Relaxed point defects in SbBiAg6S8 (P-42m)

Each is one defect in a periodic cell, named by the atoms that it adds and removes. Nearby atoms may have rearranged, and its site needn't be the most stable one. Unless it was free, the lattice is the bulk crystal's, which may come from another functional.

One Ag vacancy (Ag23Bi4S32Sb4), relaxed in r2SCAN+rVV10:
63
Lattice="11.5569 0 0 0 11.5569 0 0 0 11.5849" pbc="T T T"
Sb 5.693 0.039 0.024
Ag 2.875 2.983 0.049
Ag 2.881 8.735 0.009
Ag 8.641 2.805 0.103
Sb 5.724 5.768 0.151
S 1.406 7.009 1.22
S 10.186 10.02 1.229
S 1.427 1.307 1.351
S 10.192 4.393 1.406
S 4.446 10.146 1.444
S 7.081 1.352 1.467
S 4.343 4.426 1.547
S 7.077 7.204 1.489
Ag 8.36 10.996 2.496
Ag 0.567 3.245 2.57
Ag 11.394 8.215 2.702
Ag 8.699 5.833 2.882
Ag 2.975 0.01 2.979
Ag 5.837 2.936 3.016
Ag 2.64 5.691 3.032
Ag 5.788 8.638 3.177
S 1.093 10.127 3.851
S 3.982 7.397 4.325
S 4.286 1.538 4.384
S 7.304 4.377 4.367
S 10.006 7.252 4.465
S 7.281 10.139 4.483
S 1.362 4.267 4.606
S 11.176 11.229 4.771
Ag 5.759 6.05 5.452
Bi 8.916 2.79 5.568
Ag 5.564 11.522 5.843
Ag 11.393 5.808 5.99
Bi 2.745 8.912 5.987
Bi 8.925 8.953 6.019
Bi 2.95 2.897 6.105
S 11.367 11.078 6.822
S 7.244 1.545 7.037
S 7.221 7.333 7.046
S 4.622 4.562 7.147
S 9.853 4.335 7.34
S 1.537 7.104 7.329
S 1.18 0.988 7.366
S 4.587 9.925 7.482
Ag 11.53 2.903 8.451
Ag 5.903 2.965 8.608
Ag 8.238 5.79 8.636
Ag 3.033 5.614 8.721
Ag 3.132 11.535 8.66
Ag 6.051 8.423 8.892
Ag 8.303 0.621 8.987
Ag 0.451 8.314 9.134
S 1.343 4.314 10.084
S 10.077 7.045 10.109
S 4.44 1.511 10.193
S 10.235 1.484 10.221
S 1.425 10.272 10.199
S 7.153 10.308 10.215
S 4.407 7.117 10.288
S 7.123 4.395 10.374
Sb 11.499 5.691 11.462
Ag 8.514 8.55 11.476
Sb 11.519 0.001 11.574
